Relaxed structures from a DFT study of interstitial H near the interface of HfO2/SiO2 on Si0.5Ge0.5(001) strained to Si

They can include metastable forms and reference structures, such as a clean host or a free molecule. Learned potentials proposed many of the starting structures, and made any amorphous part.

A periodic cell (Ge80H9Hf66O260Si164, charge -1), relaxed in HSE06:
579
Lattice="10.8885 10.8885 0 -10.8885 10.8885 0 1.0953 -0.3708 38.3968" pbc="T T T"
O -8.038 13.609 0.007
O -2.567 8.098 0.056
O -2.568 18.986 0.058
Si -1.429 9.252 0.15
Si -6.862 9.423 0.24
Si 4.032 9.421 0.241
Si -6.861 14.727 0.176
Si 4.028 14.727 0.168
Si -1.43 20.139 0.152
Si 1.599 1.716 0.28
Si 1.967 7.041 0.25
Si 1.603 12.605 0.272
Si 1.963 17.929 0.25
Si -3.674 6.951 0.353
Si 7.472 12.675 0.449
Si -3.675 17.84 0.357
Si -1.783 3.594 0.456
Si -3.417 12.677 0.451
Si -1.784 14.486 0.457
Si 0.202 8.094 1.449
Ge -5.288 8.21 1.532
Ge 5.599 8.207 1.54
Si -8.059 10.963 1.511
Si 2.83 10.965 1.505
Si 0.2 18.981 1.451
Si 3.012 5.466 1.583
Si -2.422 10.907 1.577
Si 8.463 10.906 1.58
Si -5.251 13.622 1.562
Si 5.635 13.623 1.554
Si 3.012 16.351 1.577
Ge 0.069 2.78 1.679
Si -2.584 5.394 1.69
Ge 0.074 13.671 1.669
Si -2.586 16.282 1.696
Si -1.129 6.773 2.938
Ge -9.358 9.503 2.894
Ge 1.535 9.506 2.889
Si -6.643 12.254 2.922
Si 4.246 12.254 2.917
Si -1.132 17.663 2.942
Ge 1.542 4.178 2.991
Ge -6.582 6.821 3.02
Ge 4.308 6.822 3.032
Ge -3.882 9.58 2.952
Ge 7.005 9.58 2.958
Ge 1.541 15.068 2.986
Ge -1.146 1.301 3.108
Ge -3.977 4.08 3.066
Ge -1.136 12.192 3.1
Ge -3.973 14.968 3.079
Si -2.505 8.15 4.303
Si -5.309 10.899 4.348
Si -7.977 13.617 4.322
Si 2.909 13.616 4.315
Si -2.512 19.033 4.311
Si -2.548 2.722 4.411
Si 0.159 5.48 4.414
Si -7.973 8.204 4.355
Si 2.912 8.213 4.358
Si 5.574 10.901 4.352
Si -2.527 13.609 4.41
Si 0.159 16.365 4.416
Ge -5.267 5.477 4.499
Ge 5.611 5.464 4.513
Ge -10.64 10.826 4.459
Ge 0.251 10.825 4.455
Ge -3.901 12.231 5.747
Ge 1.601 1.392 5.817
Si -1.19 4.085 5.777
Ge 4.178 4.07 5.83
Ge 1.578 6.825 5.756
Ge -3.83 6.86 5.832
Ge 7.049 6.853 5.839
Si -6.626 9.534 5.765
Ge -1.214 9.489 5.796
Si 4.264 9.539 5.776
Ge 9.667 9.489 5.796
Ge 6.976 12.228 5.765
Ge 1.605 12.281 5.814
Si -1.179 14.976 5.792
Ge 4.182 14.971 5.805
Ge 1.563 17.721 5.763
Si 0.121 2.712 7.173
Si -2.497 5.436 7.205
Si 2.878 5.482 7.218
Ge 0.19 8.145 7.211
Si -5.28 8.195 7.191
Si 5.598 8.187 7.202
Si -7.95 10.867 7.191
Si -2.537 10.902 7.173
Si 2.948 10.891 7.202
Si 8.346 10.895 7.185
Ge -5.262 13.59 7.183
Si 0.158 13.614 7.189
Ge 5.614 13.616 7.186
Si -2.504 16.317 7.213
Si 2.894 16.382 7.204
Ge 0.179 19.041 7.222
Ge 1.467 4.109 8.54
Ge -3.893 4.1 8.609
Si -6.621 6.817 8.581
Si 4.26 6.804 8.586
Ge -3.87 9.537 8.587
Ge 1.563 9.545 8.612
Ge 7.015 9.524 8.588
Ge -9.342 9.555 8.619
Ge -6.613 12.211 8.601
Si -1.201 12.248 8.568
Si 9.691 12.231 8.576
Ge 4.264 12.263 8.634
Ge -3.903 14.979 8.611
Ge 1.544 14.994 8.575
Ge -1.196 6.805 8.652
Ge -1.204 17.691 8.651
H 4.147 4.042 8.909
Si 3.173 3.048 9.778
Si 5.555 5.419 9.989
Si -7.941 8.177 9.981
Si -2.535 8.2 10.032
Si 2.952 8.167 9.985
Si 8.362 8.207 10.048
Ge -5.215 10.899 10.043
Si 0.109 10.872 9.96
Ge 5.678 10.907 10.039
Si 11.042 10.92 9.996
Si -2.544 13.583 9.982
Si 8.35 13.581 9.979
Si 2.939 13.694 9.993
Si 5.592 16.345 9.987
Ge 0.171 5.432 10.068
Ge 0.188 16.327 10.061
Ge 1.676 1.502 11.094
Ge 1.544 12.253 11.234
Ge -1.259 4.056 11.428
Ge -3.919 6.807 11.382
Ge 1.6 6.836 11.434
Ge 6.962 6.796 11.358
Ge -6.6 9.525 11.426
Si -1.206 9.547 11.441
Ge 4.304 9.511 11.416
Si 9.702 9.566 11.43
Ge -1.267 14.962 11.416
Si 4.294 15.009 11.436
Ge 1.589 17.747 11.429
Si 4.319 4.145 11.536
Ge -3.866 12.283 11.508
Ge 7.039 12.274 11.502
Si -7.992 11.026 12.602
Si 2.924 10.973 12.644
Ge 0.212 2.602 12.651
Ge 0.16 13.527 12.7
Si -2.592 5.467 12.813
Si 0.166 8.186 12.793
Si -2.592 16.375 12.813
Si 2.978 16.401 12.818
Si 0.164 19.094 12.799
Si 2.975 5.519 12.875
Ge -5.22 8.171 12.905
Ge 5.688 8.165 12.905
Si -2.553 10.839 12.916
Si 8.353 10.839 12.918
Si -5.26 13.642 12.919
Si 5.618 13.642 12.865
Ge 1.533 4.064 14.014
Ge -9.267 9.634 14.013
Ge 1.614 9.604 14.036
Ge 1.554 14.965 14.007
Si -6.656 12.199 14.146
Si 4.242 12.213 14.141
Si -1.202 6.824 14.151
Ge 9.771 12.191 14.234
Si -1.194 17.719 14.157
Ge -1.14 12.178 14.255
Ge -3.907 15.026 14.32
Ge 6.957 15.015 14.301
Ge 4.215 6.906 14.395
Ge 4.205 17.774 14.376
Ge -3.861 9.518 14.47
Ge 7.037 9.525 14.47
Si -0.008 5.219 15.334
Si 0.013 16.119 15.337
Si 2.634 2.509 15.371
Si 2.638 13.401 15.365
Si 0.554 0.201 15.511
Si -2.187 2.984 15.473
Si -7.629 8.804 15.507
Si 3.278 8.817 15.529
Si -5.838 10.445 15.497
Si 5.067 10.465 15.5
Si 0.553 11.085 15.512
Si -2.172 13.885 15.491
Si -5.039 5.776 15.65
Si 5.86 5.788 15.659
Si -2.63 7.829 15.763
Si 8.267 7.838 15.77
O 1.568 1.405 15.938
O -1.099 4.126 15.949
O 1.569 12.295 15.917
O -1.053 15.002 15.954
O -3.827 6.774 16.088
O 7.07 6.787 16.103
H 0.736 5.872 16.432
H 0.766 16.765 16.433
O 3.1 3.299 16.719
O 3.094 14.187 16.717
O -2.716 13.125 16.832
O 8.159 13.114 16.816
O 0.335 10.285 16.93
H -5.589 10.912 16.892
H 5.312 10.955 16.888
O 0.329 21.165 16.921
O 2.519 8.706 17.011
O 2.504 19.577 16.992
O 5.153 5.412 17.076
O 5.149 16.29 17.07
O -1.933 8.064 17.246
O -1.923 18.962 17.252
Si 1.31 9.38 17.872
Si 1.311 20.266 17.862
Si 2.615 3.375 18.256
O -0.82 5.914 18.335
Si -3.003 13.62 18.338
Si 7.885 13.609 18.325
Si 2.614 14.259 18.257
O -4.395 14.439 18.283
O 6.493 14.429 18.28
O -0.811 16.807 18.334
O 1.096 3.982 18.375
O 1.098 14.869 18.382
Si 5.329 4.65 18.471
Si -1.065 7.503 18.503
O 0.369 8.246 18.538
Si 5.33 15.53 18.467
Si -1.059 18.397 18.509
O 0.374 19.142 18.55
O -1.634 3.472 18.803
O -1.634 14.372 18.818
O -8.199 12.79 18.891
O 2.686 12.78 18.88
O 3.838 4.205 18.956
Si -0.354 4.487 18.957
O -8.891 10.258 19.036
O 3.841 15.084 18.955
Si -0.35 15.382 18.963
O 1.981 10.253 19.058
O -3.379 12.385 19.285
O 7.515 12.375 19.275
O -4.944 5.576 19.64
O 5.944 5.582 19.645
Si -8.797 11.654 19.847
O -1.839 7.76 19.94
Si 2.088 11.658 19.853
O -1.838 18.646 19.944
O 0.588 1.272 20.221
O 0.59 12.176 20.228
O -4.192 10.082 20.303
O 6.696 10.079 20.302
O -0.137 4.707 20.534
O -0.132 15.607 20.539
Si -3.325 11.441 20.576
Si 7.563 11.438 20.573
O -1.734 11.149 20.786
O 9.153 11.144 20.79
Si -4.485 5.19 21.143
Si -4.485 16.08 21.147
O -7.931 11.496 21.197
O 2.96 11.503 21.199
Si -0.471 1.035 21.387
O -3.042 4.54 21.419
Si -0.472 11.929 21.389
O -3.041 15.431 21.421
Si -1.66 7.991 21.536
Si -1.66 18.881 21.54
Hf -4.861 8.801 21.621
Hf 6.028 8.8 21.621
O -4.49 6.663 21.842
O 6.399 6.664 21.848
O -5.583 15.052 21.784
O 5.304 15.052 21.782
O -0.501 8.947 21.939
O -0.501 19.836 21.942
O 3.28 5.773 22.004
O -3.791 12.106 21.963
O 7.093 12.108 21.957
O 3.28 16.662 22.004
Hf -1.144 4.47 22.143
Hf -1.144 15.362 22.146
O -0.829 2.417 22.232
O -6.706 8.242 22.215
O 4.183 8.242 22.218
O -0.831 13.309 22.236
O -1.543 6.578 22.384
O -3.006 8.56 22.358
O 7.882 8.561 22.36
O -1.544 17.468 22.39
O 2.872 3.165 22.512
Si 3.912 4.382 22.533
O 1.588 7.715 22.482
O 2.871 14.055 22.515
Si 3.912 15.271 22.534
O 1.588 18.604 22.483
O 0.185 0.285 22.667
Si 3.047 7.202 22.704
O 0.182 11.175 22.667
Si 3.048 18.091 22.704
O -5.438 10.264 22.905
O 5.45 10.263 22.903
Hf -7.729 11.938 23.106
Hf 3.159 11.939 23.11
O 0.415 4.815 23.477
Hf 0.726 9.245 23.456
O 0.415 15.706 23.479
Hf 0.727 20.134 23.457
Hf -3.279 6.642 23.649
O -8.265 9.971 23.612
O 2.623 9.971 23.611
Hf -3.28 17.532 23.654
Hf 6.606 11.748 23.847
Hf -4.283 11.747 23.851
O -5.972 12.834 23.902
O 4.918 12.836 23.902
O 1.609 1.83 24.054
O 1.607 12.72 24.055
O 3.866 4.615 24.186
O -4.39 5.02 24.157
O 3.866 15.504 24.187
O -4.39 15.909 24.159
Hf -0.426 1.553 24.279
O -2.007 4.877 24.274
Hf -0.427 12.443 24.282
O -2.458 12.882 24.335
O 8.431 12.882 24.33
O -2.007 15.766 24.277
O 3.378 7.223 24.376
O -4.977 7.619 24.378
O 5.911 7.619 24.381
O 3.379 18.113 24.376
Hf 1.868 3.841 24.506
Hf -6.414 9.204 24.453
Hf 4.475 9.204 24.451
Hf 1.868 14.73 24.507
O 0.602 7.839 24.988
O 0.602 18.727 24.99
Hf -0.436 6.043 25.056
O -2.131 7.45 25.109
O -0.223 10.62 25.063
O 10.666 10.621 25.063
Hf -0.436 16.932 25.059
O -2.131 18.34 25.112
O -4.641 10.166 25.223
O 6.247 10.168 25.221
Hf 5.071 5.93 25.322
Hf -3.362 14.507 25.345
Hf 7.527 14.507 25.343
Hf 5.073 16.82 25.321
O -7.149 11.231 25.398
O 3.738 11.233 25.395
O 0.141 3.076 25.589
O 0.141 13.966 25.59
O 1.403 5.495 25.784
O 1.403 16.384 25.786
O -4.289 12.576 25.856
O 6.601 12.577 25.854
Hf -6.324 13.087 26.036
Hf 4.566 13.088 26.035
O 2.74 3.015 26.221
O 2.741 13.904 26.221
Hf 2.184 7.327 26.338
O -5.276 14.907 26.264
O 5.614 14.907 26.262
Hf 2.185 18.216 26.339
O -7.151 8.785 26.354
O 3.736 8.786 26.352
O -4.161 6.278 26.659
O 6.728 6.277 26.66
O 3.782 6.038 26.838
O -2.252 9.775 26.849
O 8.637 9.775 26.849
O 3.783 16.926 26.837
O -1.073 6.006 26.933
O -1.074 16.894 26.935
Hf -2.558 7.588 27.109
Hf 8.33 7.589 27.111
Hf -0.333 10.435 27.117
Hf 10.557 10.434 27.117
Hf -4.035 10.653 27.083
Hf 6.854 10.653 27.08
O 1.486 0.78 27.184
O -2.873 3.762 27.238
O 1.31 9.129 27.201
Hf -7.84 10.479 27.24
Hf 3.048 10.48 27.238
O 1.485 11.669 27.183
O -2.874 14.65 27.24
O 1.31 20.017 27.202
O -0.93 1.463 27.371
O -0.931 12.351 27.371
Hf 0.966 2.718 27.488
Hf 0.965 13.606 27.489
O -6.167 11.795 27.676
O 4.722 11.794 27.674
O -4.355 8.832 27.889
O 6.533 8.832 27.888
Hf -4.348 4.925 28.225
Hf -4.349 15.813 28.227
O -0.885 7.942 28.348
O -0.885 18.83 28.349
O 1.971 6.91 28.394
O 1.973 17.799 28.395
O -0.473 3.921 28.527
O -3.598 12.036 28.51
O 7.29 12.036 28.508
O -0.473 14.809 28.529
O 2.27 3.793 28.646
O 2.27 14.682 28.646
Hf -1.986 13.393 28.708
Hf 8.903 13.393 28.707
Hf 3.407 5.476 28.82
O -5.951 14.576 28.798
O 4.938 14.576 28.796
Hf 3.408 16.364 28.82
O -2.834 6.181 28.873
O -2.835 17.07 28.875
Hf -0.903 5.864 29.074
Hf -0.903 16.752 29.076
O -5.641 6.403 29.173
O 5.247 6.404 29.173
O -8.088 9.725 29.203
O 2.8 9.726 29.201
O -0.237 10.335 29.196
O 10.652 10.335 29.196
Hf 0.86 8.516 29.305
Hf 0.86 19.404 29.306
Hf -5.263 12.778 29.532
Hf 5.626 12.778 29.53
O 0.952 1.874 29.683
Hf -5.09 8.34 29.718
Hf 5.799 8.341 29.717
O 0.951 12.763 29.682
O -3.561 14.36 29.738
O 7.328 14.36 29.736
O -5.452 10.492 29.977
O 5.437 10.493 29.975
O -7.128 12.403 30.223
O 3.76 12.403 30.22
O 0.206 6.94 30.436
O 0.207 17.828 30.437
Hf 2.387 2.977 30.527
Hf 2.386 13.865 30.527
O -1.59 12.764 30.594
O 9.299 12.764 30.593
O 2.926 5.111 30.702
O -3.48 8.219 30.701
O 7.408 8.219 30.701
O 2.927 15.999 30.701
Hf 3.642 10.374 30.849
Hf -7.246 10.374 30.851
Hf 0.034 11.378 30.909
Hf 10.923 11.378 30.909
O -1.316 4.652 31.079
O -1.317 15.541 31.08
O -6.445 8.488 31.22
O 4.444 8.489 31.219
O 0.926 9.36 31.212
O 0.926 20.249 31.212
O -5.006 13.391 31.572
O 5.882 13.391 31.569
Hf -2.93 14.132 31.729
Hf 7.959 14.132 31.727
O 1.976 0.848 31.924
O 1.976 11.737 31.921
O 1.095 3.689 31.985
O 1.094 14.579 31.984
Si -0.274 4.494 32.293
Si -3.143 8.408 32.267
Si 7.745 8.408 32.267
Si -0.275 15.384 32.293
O 3.539 3.39 32.386
O -3.783 4.925 32.413
O 3.538 14.278 32.385
O -3.783 15.813 32.416
O -1.685 7.844 32.52
Hf 0.304 7.866 32.474
O -1.686 18.732 32.52
Hf 0.303 18.755 32.475
O 2.43 7.217 32.584
O -3.389 9.952 32.648
O 7.499 9.952 32.646
O -0.979 10.989 32.601
O 9.909 10.989 32.6
O 2.43 18.105 32.585
Hf 2.547 5.19 32.785
Si -6.031 13.491 32.842
Si 4.858 13.49 32.839
Hf 2.547 16.079 32.784
O 0.384 5.811 32.938
O 0.384 16.7 32.939
O -7.643 9.842 33.02
O 3.244 9.842 33.018
O -3.047 12.593 32.952
O 7.841 12.593 32.95
O -4.348 7.591 33.082
O 6.54 7.591 33.082
O -6.609 12.009 33.197
O 4.28 12.007 33.194
O 4.765 5.956 33.269
Hf -6.799 7.955 33.289
Hf 4.089 7.956 33.288
Si -2.447 11.137 33.253
Si 8.441 11.137 33.251
Si -8.116 11.363 33.314
Si 2.772 11.364 33.312
O 4.765 16.845 33.269
O -1.079 3.576 33.396
Si -4.476 5.942 33.422
Si 6.412 5.942 33.424
O -1.08 14.466 33.396
O -5.437 14.2 34.182
O 5.453 14.199 34.178
O 0.319 8.714 34.264
O 0.317 19.603 34.265
O 1.946 0.777 34.627
O 1.944 11.668 34.622
O 2.475 5.211 34.741
O 2.475 16.099 34.74
O -3.67 5.843 34.833
O -3.673 16.734 34.837
O -2.596 10.957 34.873
O 8.291 10.957 34.871
Si -0.872 3.423 35.06
O 3.452 7.62 35.139
Si -0.873 14.313 35.06
O 3.451 18.508 35.14
O 0.649 2.867 35.41
O 0.649 13.758 35.409
O -1.221 4.904 35.584
O -1.597 7.453 35.575
O -2.071 13.389 35.579
O 3.509 13.412 35.649
O 8.817 13.388 35.578
O -1.223 15.794 35.583
O -1.6 18.343 35.578
O 3.509 2.523 35.654
Si -0.106 8.133 35.7
Si -5.756 13.673 35.711
Si 5.133 13.674 35.707
Si -0.108 19.021 35.702
Si 1.983 1.935 35.772
Si -2.368 6.047 35.797
Si 2.478 6.458 35.766
O -4.667 12.45 35.825
O 6.221 12.451 35.824
Si 1.983 12.826 35.768
Si -2.37 16.937 35.799
Si 2.476 17.346 35.765
Si -3.056 12.128 35.885
Si 7.832 12.128 35.884
O 0.971 6.982 36.043
O 0.969 17.869 36.042
O -0.05 9.2 36.951
O -5.426 14.66 36.965
O 5.463 14.664 36.958
O -0.051 20.087 36.953
O 1.904 1.22 37.218
O 2.892 5.889 37.227
O 1.904 12.108 37.212
O 2.889 16.777 37.227
O -2.978 5.952 37.292
O -2.978 16.841 37.296
H -5.176 9.602 37.387
H 5.722 9.599 37.389
O -2.739 11.675 37.387
O 8.149 11.673 37.385
H -0.235 3.64 37.512
H -0.24 14.534 37.512
O -6.887 7.934 38.223
O 4.006 7.934 38.222
O 3.949 13.236 38.392
